Relaxed structures from a DFT study of N on O's site in amorphous In-Ga oxide (In:Ga = 1:1)

They can include metastable forms and reference structures, such as a clean host or a free molecule. Learned potentials proposed many of the starting structures, and made any amorphous part.

A periodic cell (Ga36In36NO107, charge -1), relaxed in r2SCAN:
180
Lattice="13.2648 0 0 0 13.2648 0 0 0 13.2648" pbc="T T T"
Ga 10.191 4.748 0.002
In 3.558 6.755 0.028
In 3.736 0.287 0.121
Ga 6.914 3.2 0.303
In 3.311 3.413 0.263
O 8.055 4.697 0.294
O 1.192 3.747 0.443
In 7.605 9.818 0.667
O 8.068 1.897 0.823
Ga 7.062 6.173 0.791
In 12.646 2.565 0.928
O 8.058 7.741 0.929
O 11.845 8.236 0.941
O 7.776 12.055 0.906
O 9.649 9.929 0.96
O 5.296 3.253 1.11
O 10.521 3.012 1.243
Ga 10.436 11.588 1.304
O 4.398 12.001 1.317
O 3.313 5.213 1.446
O 2.824 1.574 1.493
O 4.086 8.034 1.622
In 0.545 8.426 1.573
In 0.733 12.119 1.617
O 10.227 5.599 1.744
In 4.016 10.058 1.681
O 1.803 10.141 1.756
Ga 6.184 12.24 1.779
O 13.104 0.745 1.968
In 10.033 7.772 1.967
O 10.006 13.217 2.044
O 6.272 10.354 2.292
O 12.043 11.422 2.384
In 1.416 4.807 2.452
O 6.431 5.775 2.5
O 0.663 6.7 2.619
In 8.335 1.1 2.716
O 12.975 3.63 2.729
O 6.356 0.484 2.777
Ga 10.237 4.021 2.809
In 4.862 4.235 2.897
In 11.575 0.273 3.347
Ga 2.442 1.758 3.259
O 10.458 9.425 3.393
O 2.854 3.536 3.477
In 4.2 7.572 3.65
O 1.544 12.137 3.587
O 8.93 2.932 3.651
O 0.129 9.182 3.76
O 4.073 9.872 3.797
Ga 7.238 6.654 3.894
O 8.974 7.373 3.855
Ga 11.982 10.339 3.973
In 2.012 10.121 4.061
O 5.851 2.96 4.34
O 6.125 8.016 4.323
O 4.302 5.615 4.37
O 3.486 0.85 4.461
O 10.931 4.489 4.462
In 5.503 0.874 4.647
O 1 1.637 4.64
O 11.372 1.832 4.635
In 6.078 10.148 4.55
O 8.942 0.457 4.707
In 0.335 7.123 4.662
O 2.391 7.903 4.679
In 12.81 3.419 4.795
O 1.11 5.142 4.817
Ga 9.593 9.053 4.938
O 12.343 12.134 4.901
Ga 0.713 13.053 4.936
O 6.183 12.205 5.107
O 7.716 5.405 5.175
Ga 9.606 2.154 5.297
In 9.857 6.016 5.336
Ga 2.877 5.095 5.426
O 11.697 7.074 5.418
O 8.176 10.185 5.377
Ga 6.823 3.863 5.593
O 11.325 9.857 5.78
In 8.144 12.269 5.956
O 2.184 10.054 6.118
In 2.633 1.579 6.287
O 7.921 2.582 6.355
O 9.441 8.012 6.514
O 1.654 13 6.509
O 2.667 3.665 6.587
Ga 2.548 8.218 6.58
O 5.845 9.426 6.64
O 3.385 6.46 6.738
O 4.66 1.484 6.881
O 12.856 3.904 6.933
O 5.689 4.34 7.049
O 0.801 7.677 6.962
In 11.681 11.464 7.016
O 10.355 2.405 7.123
In 11.524 8.113 7.202
O 12.203 0.18 7.344
O 9.911 5.252 7.261
Ga 2.133 11.414 7.285
O 9.793 12.38 7.297
In 7.738 8.914 7.388
In 5.214 6.316 7.631
Ga 11.161 3.971 7.726
O 7.082 12.525 7.733
Ga 1.226 3.749 7.81
O 3.892 11.673 7.752
O 7.166 6.876 7.884
Ga 4.784 10.076 7.925
Ga 4.971 2.967 8.037
Ga 10.59 0.786 8.098
O 3.484 8.767 8.133
O 0.495 11.23 8.139
Ga 8.057 2.406 8.212
O 1.489 1.968 8.251
In 5.274 13.211 8.262
Ga 8.558 5.76 8.481
Ga 0.804 6.816 8.599
O 11.394 9.777 8.61
O 12.259 6.902 8.723
In 0.211 0.223 8.912
O 6.353 2.079 8.892
O 1.687 5.219 8.875
O 8.962 1.016 8.972
N 8.086 10.173 9.025
O 8.356 4.005 9.138
Ga 8.315 12.433 9.172
O 3.773 3.469 9.352
O 11.399 4.178 9.522
O 9.562 6.939 9.474
O 4.734 6.135 9.689
Ga 9.832 9.998 9.694
O 5.187 10.053 9.733
O 4.226 0.676 9.81
O 11.637 1.048 9.763
In 0.023 10.004 9.775
O 1.468 7.985 9.9
Ga 3.237 5.1 10.028
O 9.921 11.816 10.041
O 1.671 0.113 10.295
In 2.542 1.958 10.272
In 3.355 9.046 10.268
In 11.347 6.088 10.403
Ga 6.879 9.9 10.479
O 7.021 12.853 10.478
O 12.845 11.874 10.727
O 1.924 10.442 10.79
O 0.731 3.016 10.894
O 7.506 5.782 10.875
In 5.779 1.343 10.974
In 11.798 2.765 10.987
Ga 8.075 4.047 11.019
Ga 8.736 7.29 11.139
O 7.057 8.165 11.133
O 0.038 6.002 11.227
Ga 5.805 6.773 11.191
O 9.719 8.986 11.252
O 12.608 8.834 11.355
In 11.059 12.867 11.434
Ga 1.306 12.038 11.456
Ga 0.705 7.643 11.606
O 6.709 3.031 11.715
O 4.251 7.9 11.665
O 2.709 5.043 11.795
O 9.609 3.34 11.87
Ga 0.721 4.483 12.043
O 3.662 1.978 12.08
O 10.088 6.273 12.09
O 7.075 10.697 12.119
O 9.158 0.221 12.233
Ga 7.465 12.589 12.342
O 11.541 1.384 12.622
O 12.057 4.158 12.64
In 11.132 9.445 12.68
O 5.81 0.261 12.798
O 5.604 6.089 12.925
O 11.434 11.504 13.012
Ga 9.663 1.79 13.113
O 1.624 7.707 13.143
O 1.833 12.5 13.129

A periodic cell (Ga36In36NO107, charge -1), relaxed in HSE06:
180
Lattice="13.2648 0 0 0 13.2648 0 0 0 13.2648" pbc="T T T"
In 3.552 6.768 0.033
In 3.739 0.283 0.124
Ga 6.913 3.194 0.312
In 3.297 3.394 0.283
O 8.034 4.698 0.303
O 1.185 3.741 0.43
In 7.607 9.821 0.681
O 8.086 1.909 0.844
Ga 7.056 6.176 0.802
In 12.648 2.572 0.924
O 11.837 8.247 0.95
O 7.766 12.044 0.9
O 8.047 7.748 0.95
O 9.645 9.911 0.977
O 5.293 3.266 1.115
O 10.537 3.014 1.244
Ga 10.454 11.558 1.325
O 4.411 11.976 1.283
O 3.301 5.21 1.417
O 2.832 1.555 1.5
O 4.069 8.042 1.634
In 0.54 8.416 1.573
In 0.753 12.11 1.625
O 10.213 5.602 1.725
In 4.003 10.058 1.699
O 1.8 10.125 1.766
Ga 6.183 12.224 1.779
O 13.089 0.726 1.933
In 10.025 7.776 1.97
O 9.995 13.145 2.126
O 6.275 10.354 2.301
In 1.425 4.817 2.446
O 12.078 11.392 2.363
O 6.432 5.78 2.513
O 0.667 6.702 2.625
In 8.345 1.084 2.721
O 13.028 3.604 2.728
O 6.371 0.464 2.775
Ga 10.204 4.024 2.792
In 4.866 4.238 2.898
In 11.603 0.278 3.335
Ga 2.447 1.772 3.261
O 2.862 3.543 3.442
O 10.473 9.416 3.406
O 8.931 2.922 3.647
O 1.561 12.119 3.583
In 4.203 7.579 3.653
O 0.141 9.177 3.775
O 4.075 9.876 3.803
Ga 7.239 6.66 3.904
O 8.981 7.373 3.865
Ga 11.996 10.336 3.969
In 2.016 10.108 4.073
O 5.853 2.956 4.345
O 4.28 5.621 4.346
O 6.121 8.021 4.324
O 10.94 4.513 4.416
O 3.494 0.877 4.467
In 5.503 0.868 4.622
O 1.004 1.625 4.624
O 11.359 1.835 4.609
In 6.078 10.151 4.559
O 8.878 0.477 4.736
In 0.343 7.122 4.664
O 2.402 7.905 4.69
In 12.797 3.418 4.774
O 1.117 5.153 4.813
Ga 9.595 9.068 4.944
O 12.356 12.146 4.876
Ga 0.736 13.044 4.924
O 6.176 12.209 5.111
O 7.723 5.404 5.17
Ga 9.596 2.143 5.295
In 9.878 6.021 5.325
Ga 2.877 5.114 5.432
O 11.712 7.078 5.438
O 8.178 10.198 5.371
Ga 6.827 3.864 5.593
O 11.339 9.87 5.784
In 8.127 12.268 5.973
O 2.191 10.054 6.124
In 2.629 1.583 6.288
O 7.938 2.616 6.372
O 9.45 8.033 6.52
O 1.672 12.996 6.494
O 2.652 3.665 6.567
Ga 2.554 8.216 6.59
O 3.42 6.467 6.733
O 5.866 9.45 6.654
O 4.641 1.483 6.9
O 12.855 3.893 6.91
O 5.684 4.327 7.049
O 0.817 7.667 6.968
In 11.677 11.468 7.014
O 10.374 2.388 7.107
O 9.916 5.235 7.238
In 11.527 8.129 7.203
Ga 2.133 11.415 7.288
O 9.795 12.382 7.282
O 12.204 0.157 7.368
In 7.741 8.907 7.4
Ga 11.165 3.954 7.711
In 5.223 6.284 7.653
O 7.069 12.536 7.746
Ga 1.223 3.749 7.795
O 3.892 11.666 7.766
O 7.169 6.864 7.868
Ga 4.785 10.072 7.934
Ga 4.966 2.958 8.045
Ga 10.586 0.779 8.095
O 3.484 8.772 8.141
O 1.482 1.97 8.245
Ga 8.047 2.413 8.221
O 0.504 11.238 8.152
In 5.254 13.211 8.253
Ga 8.565 5.746 8.451
Ga 0.799 6.827 8.61
O 11.399 9.791 8.611
O 12.255 6.929 8.731
In 0.203 0.234 8.931
O 6.351 2.089 8.899
O 1.677 5.223 8.859
O 8.958 1.017 8.956
N 8.087 10.168 9.025
O 8.351 4.011 9.144
Ga 8.305 12.443 9.18
O 3.754 3.471 9.34
O 11.406 4.164 9.507
O 9.557 6.906 9.464
O 4.732 6.121 9.693
O 5.186 10.045 9.739
Ga 9.832 10.011 9.693
O 4.239 0.693 9.81
O 11.632 1.052 9.764
In 0.017 10.038 9.793
O 1.466 7.986 9.911
Ga 3.222 5.1 10.022
O 9.913 11.826 10.039
O 1.67 0.127 10.296
In 2.548 1.962 10.274
In 3.347 9.055 10.269
In 11.341 6.066 10.382
Ga 6.88 9.898 10.481
O 7.026 12.853 10.491
O 12.849 11.902 10.746
O 1.93 10.459 10.777
O 0.732 3.019 10.884
O 7.49 5.781 10.898
In 5.79 1.332 10.975
In 11.819 2.764 10.982
Ga 8.061 4.055 11.028
Ga 8.732 7.278 11.116
O 7.058 8.158 11.106
O 0.016 6.01 11.234
Ga 5.796 6.78 11.198
O 9.739 8.968 11.231
O 12.636 8.882 11.383
In 11.042 12.873 11.442
Ga 1.318 12.049 11.456
Ga 0.694 7.646 11.607
O 6.72 3.01 11.724
O 4.227 7.891 11.652
O 2.689 5.048 11.778
O 9.6 3.36 11.877
Ga 0.731 4.487 12.031
O 3.64 1.974 12.093
O 10.089 6.265 12.063
O 7.093 10.682 12.124
O 9.149 0.237 12.238
Ga 7.464 12.584 12.348
O 11.53 1.395 12.61
O 12.055 4.15 12.628
In 11.119 9.434 12.68
O 5.802 0.259 12.789
O 5.598 6.13 12.939
O 11.376 11.49 12.995
Ga 9.656 1.815 13.093
O 1.61 7.698 13.146
O 1.842 12.485 13.135
Ga 10.204 4.756 13.251

A periodic cell (Ga36In36O108), relaxed in r2SCAN:
180
Lattice="13.2648 0 0 0 13.2648 0 0 0 13.2648" pbc="T T T"
In 3.562 6.776 0.039
In 3.707 0.295 0.127
Ga 6.939 3.21 0.319
In 3.328 3.434 0.252
O 8.073 4.707 0.311
O 1.203 3.75 0.43
In 7.622 9.839 0.651
O 8.084 1.881 0.807
Ga 7.071 6.187 0.788
In 12.666 2.566 0.903
O 8.068 7.756 0.914
O 11.863 8.25 0.927
O 7.781 12.069 0.881
O 9.663 9.92 0.954
O 5.311 3.263 1.109
O 10.541 3.016 1.216
Ga 10.467 11.57 1.299
O 4.373 12.013 1.324
O 3.318 5.222 1.444
O 2.831 1.603 1.493
O 4.109 8.04 1.637
In 0.563 8.441 1.568
In 0.775 12.121 1.619
O 10.26 5.608 1.737
In 4.033 10.062 1.683
Ga 6.169 12.281 1.72
O 1.83 10.146 1.758
O 13.13 0.748 1.937
In 10.052 7.785 1.953
O 10.015 13.185 2.054
O 6.283 10.389 2.268
O 12.089 11.415 2.343
In 1.419 4.812 2.438
O 6.44 5.814 2.501
O 0.676 6.71 2.603
In 8.355 1.089 2.711
O 12.976 3.635 2.713
O 6.382 0.461 2.797
Ga 10.27 4.022 2.79
In 4.88 4.261 2.886
In 11.609 0.281 3.311
Ga 2.474 1.784 3.265
O 10.482 9.467 3.378
O 2.874 3.566 3.493
O 8.951 2.934 3.615
O 1.571 12.14 3.592
In 4.244 7.594 3.669
O 9.007 7.401 3.845
O 0.159 9.191 3.761
O 4.106 9.891 3.803
Ga 7.266 6.688 3.884
Ga 12.018 10.355 3.951
In 2.043 10.126 4.072
O 5.869 2.98 4.327
O 4.343 5.632 4.376
O 6.173 8.06 4.352
O 3.518 0.866 4.455
O 10.939 4.473 4.462
In 6.102 10.212 4.527
O 1.025 1.647 4.634
O 11.389 1.827 4.604
In 0.362 7.127 4.645
O 8.917 0.482 4.732
In 5.536 0.896 4.658
O 2.417 7.914 4.675
In 12.828 3.414 4.782
O 1.124 5.145 4.803
Ga 9.641 9.08 4.928
O 12.363 12.14 4.869
Ga 0.733 13.068 4.929
O 7.737 5.437 5.166
O 6.202 12.241 5.216
Ga 9.626 2.18 5.263
In 9.886 6.024 5.308
Ga 2.898 5.072 5.387
O 11.717 7.091 5.391
O 8.212 10.2 5.407
Ga 6.832 3.898 5.572
O 11.358 9.869 5.776
In 8.174 12.291 6.018
O 2.251 10.052 6.133
In 2.669 1.571 6.286
O 7.947 2.63 6.335
O 9.477 8.023 6.503
O 1.681 12.998 6.5
O 2.706 3.658 6.575
Ga 2.569 8.206 6.58
O 5.863 9.5 6.628
O 3.381 6.443 6.726
O 4.702 1.454 6.881
O 12.89 3.927 6.917
O 0.81 7.695 6.964
In 11.721 11.503 6.976
O 10.399 2.454 7.069
O 5.708 4.328 7.053
O 9.936 5.286 7.247
In 11.571 8.129 7.178
In 7.702 8.819 7.239
O 12.27 0.228 7.281
Ga 2.15 11.42 7.286
O 9.859 12.453 7.295
In 5.189 6.279 7.649
Ga 11.196 4.012 7.701
Ga 1.258 3.757 7.787
O 3.9 11.684 7.796
O 7.151 6.863 7.869
Ga 4.781 10.085 7.918
O 7.159 12.378 7.878
Ga 10.65 0.848 8.022
Ga 4.987 2.945 8.033
O 3.536 8.73 8.138
O 0.488 11.221 8.107
O 1.513 1.975 8.237
Ga 8.056 2.507 8.181
In 5.33 13.197 8.28
Ga 8.585 5.793 8.458
Ga 0.816 6.812 8.595
O 11.358 9.805 8.595
O 12.268 6.915 8.713
In 0.235 0.234 8.88
O 6.385 2.065 8.875
O 1.706 5.219 8.868
O 9.032 1.163 8.951
O 8.087 9.812 9.04
O 8.346 4.063 9.137
Ga 8.33 12.745 9.295
O 3.799 3.467 9.353
O 11.405 4.182 9.504
O 9.567 6.954 9.482
O 11.64 1.022 9.728
O 4.74 6.132 9.707
In 0.028 9.992 9.748
Ga 9.832 9.984 9.678
O 5.234 10.056 9.716
O 4.234 0.7 9.785
O 1.474 7.994 9.888
Ga 3.243 5.091 10.033
O 9.75 11.787 10.04
O 1.665 0.113 10.287
In 2.539 1.961 10.255
In 3.363 9.04 10.263
In 11.36 6.091 10.395
Ga 6.86 9.842 10.514
O 6.98 12.968 10.52
O 12.825 11.86 10.694
O 1.929 10.452 10.752
O 0.737 3.016 10.877
O 7.509 5.794 10.911
In 5.709 1.405 11.022
In 11.81 2.76 10.959
Ga 8.079 4.062 11.022
O 0.056 6.005 11.205
Ga 5.805 6.757 11.211
Ga 8.744 7.284 11.153
O 7.058 8.156 11.196
O 9.691 9.012 11.237
O 12.594 8.82 11.319
Ga 1.29 12.033 11.436
In 11.047 12.857 11.396
Ga 0.707 7.647 11.596
O 6.714 3.052 11.727
O 4.269 7.922 11.673
O 2.718 5.042 11.796
O 9.617 3.363 11.856
Ga 0.727 4.483 12.031
O 3.666 1.984 12.07
O 10.113 6.297 12.092
O 7.159 10.735 12.065
O 9.159 0.261 12.166
Ga 7.471 12.639 12.351
O 11.547 1.381 12.587
O 12.069 4.159 12.612
In 11.132 9.435 12.659
O 5.795 0.267 12.842
O 5.598 6.084 12.941
O 11.397 11.5 12.966
Ga 9.678 1.812 13.085
O 1.635 7.733 13.126
O 1.825 12.501 13.105
Ga 10.216 4.76 13.259
